Relaxed crystal structures

Si6BAs (R3m), relaxed in r2SCAN:
{"group": "R3m", "cell": {"a": 7.452, "c": 9.156}, "sites": [["B", "3a", 0, 0, 0], ["As", "3a", 0, 0, 0.2381], ["Si", "9b", 0.8478, 0.1522, 0.9255], ["Si", "9b", 0.1716, 0.8284, 0.3371]]}

ReOs3Si4 (R3), relaxed in r2SCAN:
{"group": "R3", "cell": {"a": 6.724, "c": 8.23}, "sites": [["Re", "3a", 0, 0, 0.124], ["Os", "9b", 0.0803, 0.6625, 0.2865], ["Si", "3a", 0, 0, 0.8326], ["Si", "9b", 0.6049, 0.7144, 0.0496]]}

Os12GeSi11 (P3), relaxed in r2SCAN:
{"group": "P3", "cell": {"a": 6.736, "c": 8.289}, "sites": [["Os", "1a", 0, 0, 0.1227], ["Os", "1c", "2/3", "1/3", 0.4476], ["Os", "1b", "1/3", "2/3", 0.7822], ["Os", "3d", 0.0845, 0.6671, 0.2862], ["Os", "3d", 0.749, 0.0036, 0.6158], ["Os", "3d", 0.4199, 0.3385, 0.9533], ["Ge", "1a", 0, 0, 0.8307], ["Si", "1c", "2/3", "1/3", 0.1621], ["Si", "1b", "1/3", "2/3", 0.4957], ["Si", "3d", 0.609, 0.7202, 0.0509], ["Si", "3d", 0.276, 0.0525, 0.3806], ["Si", "3d", 0.9424, 0.3867, 0.7142]]}
